Relaxed surfaces of Ti2SnO6 (P321)

Miller indices refer to the conventional cell with roughly a = 8.6 Å, c = 4.6 Å. A slab's termination, or an adsorbate's site, needn't be the most stable one. Unless it was free, the lattice is the bulk crystal's, which may come from another functional.

A (11-21) slab (72 O, 12 Sn and 24 Ti atoms), relaxed in r2SCAN with the first 42 atoms held:
108
Lattice="9.7181 0 0 -1.6543 9.5762 0 0 0 27.0346" pbc="T T F"
O 2.597 1.881 11.388
O 8.789 5.095 11.408
O 4.864 8.332 11.513
Sn 6.999 4.162 11.613
Sn 2.91 7.606 11.613
Sn 0.773 0.918 11.86
O 1.16 6.501 11.882
O 8.658 0.066 12.029
O 5.038 3.454 11.971
Ti 4.359 1.663 12.126
Ti 0.897 4.578 12.126
Ti 6.495 7.713 12.397
O 0.197 2.802 12.549
O 6.04 5.847 12.459
O 2.218 9.303 12.484
Ti 4.273 5.074 12.737
O 6.173 1.133 12.862
O 8.345 7.355 12.921
O 2.546 4.227 13.048
O 3.548 6.742 13.436
O 7.382 3.643 13.598
O 1.388 0.323 13.699
O 0.066 4.951 13.938
O 3.69 1.814 13.957
O 5.868 8.294 14.118
Ti 9.148 3.17 14.323
Ti 1.534 9.516 14.275
O 4.734 4.418 14.512
O 1.208 7.632 14.532
O 8.655 1.293 14.637
Sn 6.7 0.567 14.737
Sn -0.582 6.699 14.737
Sn 2.91 3.455 14.984
O 3.296 9.038 15.006
O 7.174 5.991 15.096
O 1.076 2.603 15.153
Ti 6.495 4.2 15.25
Ti 3.033 7.115 15.25
Ti 0.568 0.674 15.521
O 6.009 2.264 15.608
O 8.176 8.385 15.583
O 2.333 5.339 15.674
O 1.388 8.035 7.414
O 5.184 4.727 7.522
O 3.71 9.53 7.608
O 7.388 6.311 7.736
O 1.491 3.323 7.922
Ti 6.904 4.636 8.135
O -1.31 8.889 8.149
O 6.705 2.51 8.159
Ti 3.09 7.899 8.166
O 2.67 5.834 8.316
O 8.735 3.924 8.539
Sn 4.934 1.592 8.597
O 2.881 0.925 8.673
Sn 0.794 5.034 8.693
O 4.858 7.174 8.674
Sn 6.757 7.921 8.77
Ti 0.37 8.699 8.75
Ti 4.287 5.189 9.042
Ti 8.36 2.094 9.155
O 3.916 3.253 9.233
O 0.01 6.736 9.329
O 7.746 0.267 9.367
Ti 2.085 2.477 9.397
O 6.227 4.824 9.822
O 2.384 8.251 9.777
O 0.361 1.684 9.888
O 1.457 4.173 10.39
O 5.29 1.084 10.507
O 7.285 7.353 10.617
O 7.652 2.423 10.795
O -0.158 8.845 10.8
O 3.762 5.793 10.98
Ti 6.996 0.543 11.248
Ti -0.569 7.046 11.174
Ti 6.454 7.6 15.859
O 2.408 0.316 16.043
O 8.322 3.667 16.016
O 4.699 6.764 16.098
O 5.675 9.259 16.558
O -0.165 6.191 16.684
O 3.532 2.744 16.776
O 5.825 4.357 17.114
O 2.245 7.535 17.101
O -0.038 1.238 17.207
Ti 5.473 2.451 17.6
Ti 1.631 5.737 17.615
O 6.853 6.99 17.65
O 1.13 3.866 17.788
Sn 1.479 9.261 17.819
O 5.004 0.527 17.964
Sn 8.854 3.197 17.974
Sn 5.016 6.023 17.964
O 7.129 2.018 18.217
Ti -0.975 6.552 18.281
Ti 5.195 9.375 18.349
Ti 2.814 3.06 18.412
O 3.272 5.149 18.408
O -0.345 8.56 18.506
O 8.162 4.911 18.75
O 2.329 1.287 18.839
Ti 0.281 0.647 18.942
O 4.581 7.755 18.868
O 0.705 6.281 19.04
O 4.509 2.989 19.08
O 6.75 9.396 19.297
O -0.064 2.269 19.608

A (03-32) slab (126 O, 21 Sn and 42 Ti atoms), relaxed in r2SCAN:
189
Lattice="8.5836 0 0 0 20.1964 0 0 0 27.3848" pbc="T T F"
O 7.111 2.934 7.387
O 5.745 18.646 8.104
O 5.773 11.585 8.176
O 8.498 5.067 8.318
O 5.725 5.248 8.317
O 5.643 1.029 8.543
O 3.025 5.164 8.485
O 5.844 7.841 8.499
O 8.319 11.842 8.48
O 8.334 18.622 8.524
Ti 8.42 3.274 8.598
O 5.568 14.79 8.642
O 3.097 18.46 8.602
Sn 5.613 3.189 8.704
Ti 7.41 6.438 8.847
Ti 4.26 6.514 8.8
O 3.088 7.898 8.778
Ti 6.98 13.115 8.794
Sn 5.805 16.805 8.793
Ti 4.156 19.967 8.813
Ti 7.285 20.058 8.763
O 2.878 0.971 8.906
O 0.013 1.179 8.897
O 0.027 7.748 8.871
Sn 5.814 9.799 8.946
O 8.244 14.425 8.86
O 2.737 14.471 9.046
O 1.431 3.182 9.794
O 1.598 10.166 9.911
O 7.195 3.281 10.008
O 4.163 3.265 10.052
Ti 2.621 4.59 10.144
Sn 1.614 8.124 10.087
Ti 0.059 11.291 10.127
Ti 4.138 14.629 10.077
O 4.274 16.595 10.061
O 1.392 16.761 10.072
O 7.333 9.876 10.237
O 4.25 10.051 10.173
Sn 1.101 14.691 10.228
O 7.18 16.755 10.184
Ti 2.916 17.937 10.317
Ti 0.043 18.088 10.316
Sn 1.507 1.153 10.386
Ti 2.958 11.471 10.536
O 1.46 12.614 10.521
O 7.195 19.564 10.525
O 4.202 6.037 10.555
O 1.432 6.065 10.617
O 7.145 12.607 10.554
O 4.373 12.766 10.579
O 1.452 19.3 10.637
O 4.322 19.41 10.567
O 7.159 6.086 10.671
O 2.836 14.832 11.618
O 5.697 14.797 11.619
O 5.785 1.591 11.658
O 0.127 8.104 11.692
O 2.95 1.39 11.842
O 0.014 1.531 11.801
O 5.769 8.202 11.789
O 2.88 8.26 11.826
O 8.423 14.885 11.811
Ti 7.267 2.932 11.946
Ti 0.07 6.216 11.932
Ti 4.226 2.736 11.978
Sn 5.557 6.125 12.049
Sn 5.795 19.78 11.98
O 2.882 4.102 12.133
Ti 4.42 9.42 12.074
Sn 5.819 12.791 12.148
Ti 6.816 16.25 12.055
O 5.731 4.094 12.197
Ti 7.429 9.458 12.211
O 0.077 10.823 12.239
O 8.383 17.606 12.205
O 0.042 4.27 12.269
O 5.814 10.741 12.33
O 2.993 10.979 12.251
O 5.657 17.712 12.331
O 2.816 17.672 12.381
O 1.419 6.263 13.347
O 7.203 6.319 13.319
O 1.506 13.219 13.365
Ti 2.978 14.614 13.435
O 4.322 19.745 13.426
O 4.15 6.378 13.48
O 4.287 13.139 13.506
O 1.433 19.889 13.499
O 7.157 19.896 13.51
O 7.269 12.998 13.561
Ti 0.045 14.431 13.634
Sn 1.54 4.192 13.695
Ti 2.598 7.71 13.692
Sn 1.54 11.229 13.689
Sn 1.15 17.808 13.692
Ti 4.13 17.808 13.692
Ti 0.045 0.989 13.751
O 7.269 2.422 13.824
Ti 2.978 0.806 13.95
O 4.287 2.282 13.879
O 4.15 9.042 13.905
O 1.433 15.727 13.886
O 7.157 15.721 13.875
O 1.506 2.201 14.02
O 1.419 9.157 14.038
O 4.322 15.871 13.959
O 7.203 9.101 14.066
O 2.816 17.944 15.004
O 2.993 4.441 15.134
O 0.077 4.597 15.146
O 5.814 4.679 15.055
O 0.042 11.15 15.116
O 5.657 17.905 15.053
Sn 5.819 2.629 15.236
Ti 7.429 5.962 15.174
O 5.731 11.326 15.188
O 8.383 18.011 15.18
Ti 4.42 6.001 15.311
Sn 5.557 9.295 15.336
O 2.882 11.318 15.252
Ti 6.816 19.366 15.33
Ti 7.267 12.488 15.439
Ti 4.226 12.684 15.407
Sn 5.795 15.836 15.405
Ti 0.07 9.204 15.453
O 2.95 14.031 15.543
O 8.423 0.535 15.574
O 2.88 7.161 15.559
O 5.769 7.218 15.596
O 0.014 13.889 15.584
O 0.127 7.316 15.693
O 5.785 13.829 15.727
O 2.836 0.588 15.767
O 5.697 0.623 15.766
O 7.159 9.334 16.714
O 1.452 16.317 16.747
O 4.373 2.655 16.806
O 7.145 2.813 16.831
Ti 2.958 3.95 16.849
O 1.432 9.355 16.768
O 4.202 9.384 16.83
O 4.322 16.206 16.817
O 1.46 2.806 16.864
O 7.195 16.053 16.86
Sn 1.507 14.267 16.999
O 7.333 5.544 17.148
Ti 0.043 17.529 17.069
Ti 2.916 17.68 17.068
Sn 1.101 0.73 17.157
O 4.25 5.369 17.212
Ti 2.621 10.83 17.241
O 7.18 18.862 17.2
Ti 4.138 0.791 17.308
Ti 0.059 4.13 17.258
Sn 1.614 7.297 17.298
O 4.163 12.155 17.332
O 1.392 18.855 17.313
O 4.274 19.022 17.324
O 7.195 12.139 17.377
O 1.598 5.254 17.473
O 1.431 12.238 17.59
O 2.737 0.949 18.339
Sn 5.814 5.621 18.438
O 8.244 0.995 18.524
O 0.027 7.672 18.514
Ti 7.41 8.983 18.538
O 0.013 14.242 18.488
O 2.878 14.449 18.478
Ti 6.98 2.305 18.59
O 3.088 7.523 18.607
Ti 4.26 8.906 18.585
Ti 4.156 15.649 18.572
Ti 7.285 15.559 18.621
Sn 5.805 18.811 18.592
O 5.568 0.63 18.742
Sn 5.613 12.232 18.681
Ti 8.42 12.146 18.787
O 5.643 14.391 18.842
O 3.097 17.157 18.783
O 8.319 3.578 18.905
O 5.844 7.58 18.886
O 3.025 10.256 18.9
O 8.334 16.994 18.861
O 5.725 10.172 19.067
O 8.498 10.354 19.067
O 5.773 3.835 19.209
O 5.745 16.97 19.28
O 7.111 12.486 19.998

A (10-11) slab (54 O, 9 Sn and 18 Ti atoms), relaxed in r2SCAN with the first 34 atoms held:
81
Lattice="8.5836 0 0 4.2918 8.719 0 0 0 26.3807" pbc="T T F"
O 8.538 1.551 11.07
O 2.856 1.625 11.239
O 5.723 1.632 11.235
Ti 5.97 3.572 11.25
O 2.856 5.519 11.261
O 5.723 5.512 11.265
O 8.538 5.593 11.431
Sn 7.04 7.042 11.795
Ti 1.307 1.642 12.433
O 5.611 8.333 12.432
O 8.588 8.23 12.535
Ti 4.292 1.477 12.574
O 4.467 3.398 12.6
O 11.381 8.075 12.591
O 7.196 3.477 12.728
O 10.017 3.543 12.687
Sn 3.087 4.763 13.192
Ti 8.584 4.763 13.192
O 7.196 6.049 13.657
O 10.017 5.982 13.698
O 2.798 1.45 13.794
O 4.467 6.127 13.785
Ti 4.292 8.048 13.81
O 8.588 1.295 13.85
O 5.611 1.192 13.953
Ti 9.89 7.883 13.952
Sn 7.04 2.483 14.59
O 8.538 3.932 14.954
O 2.856 4.006 15.124
O 5.723 4.013 15.12
Ti 5.97 5.953 15.135
O 11.439 7.9 15.146
O 5.723 7.893 15.15
O 8.538 7.974 15.315
O 9.826 8.517 6.988
O 5.763 3.23 7.133
O 7.082 7.922 7.368
O 8.377 3.246 7.546
Ti 5.862 1.491 7.648
Sn 6.968 4.619 8.041
Ti 8.676 7.826 8.248
O 5.592 6.006 8.424
O 8.569 5.902 8.46
O 1.513 1.236 8.695
O 4.363 1.179 8.664
Ti 5.87 7.995 8.738
O 7.206 1.098 8.83
O 2.775 5.619 8.771
Ti 8.637 2.446 9.119
Sn 3.042 2.443 9.471
O 10.021 3.637 9.739
O 7.198 3.655 9.819
O 4.5 3.751 9.815
Ti 4.197 5.701 9.845
O 9.937 7.597 9.875
O 4.302 7.659 9.872
O 7.189 7.843 9.917
Ti 9.938 5.65 9.98
Sn 7.074 0.123 10.703
Sn 2.818 0.67 15.683
O 7.126 1.609 16.438
O 1.362 1.899 16.424
Ti 9.961 4.02 16.408
O 4.367 1.912 16.476
Ti 4.192 3.839 16.511
O 7.21 5.858 16.543
O 4.479 5.781 16.595
O 9.974 5.912 16.796
Sn 11.597 7.11 16.96
Ti 8.392 7.225 17.434
O 2.779 3.852 17.607
O 7.288 8.573 17.563
Ti 8.586 1.446 17.657
Ti 5.792 1.475 17.746
O 8.682 3.509 17.812
O 10.026 8.291 17.801
O 4.296 8.386 17.781
O 5.542 3.546 18.03
Sn 7.135 4.654 18.16
O 7.147 1.669 18.909
O 7.937 6.222 18.981

A (10-10) slab (36 O, 6 Sn and 12 Ti atoms), relaxed in r2SCAN with the first 19 atoms held:
54
Lattice="4.5566 0 0 0 8.5836 0 0 0 28.7921" pbc="T T F"
O 1.068 5.68 12.301
O 1.218 8.409 12.301
O 1.068 2.859 12.38
Sn 0 1.205 13.155
Ti 0 4.292 13.155
Ti 2.278 6.905 13.155
O 3.488 2.859 13.93
O 3.488 5.68 14.008
O 3.339 8.409 14.008
O 1.252 1.436 14.809
O 1.068 4.337 14.784
O 1.252 7.152 14.801
Ti 2.278 2.985 15.418
Ti 2.313 0 15.633
Sn 0 5.835 15.828
O 3.339 1.494 16.294
O 3.305 4.287 16.455
O 3.339 7.264 16.596
O 1.218 2.972 17.147
O 1.521 5.75 7.211
O 0.987 0.019 7.411
O 0.979 2.972 7.46
Ti 2.011 7.268 8.089
Ti 2.036 4.262 8.187
Sn 0.059 1.49 8.441
O 3.346 5.769 8.829
O 3.253 0.029 8.99
O 3.238 2.917 9.072
O 1.168 7.247 9.753
O 1.212 4.308 9.858
O 1.183 1.481 10.105
Sn 4.455 5.816 10.471
Ti 2.284 0.024 10.696
Ti 2.287 2.968 10.855
O 3.319 1.442 11.488
O 3.466 4.313 11.532
O 3.302 7.171 11.519
O 1.244 0.003 17.296
O 1.187 5.783 17.455
Sn 0.041 1.522 17.957
Ti 2.197 4.329 18.071
Ti 2.225 7.303 18.356
O 3.31 5.728 18.847
O 3.321 2.857 18.897
O 3.489 0.013 18.995
O 1.26 4.166 19.788
O 1.175 7.139 19.825
O 0.993 1.419 19.859
Ti 2.525 2.737 20.547
Sn 4.489 5.539 20.465
Ti 4.345 0.088 20.662
O 3.232 1.291 21.442
O 3.447 4.074 21.361
O 3.943 7.119 21.547
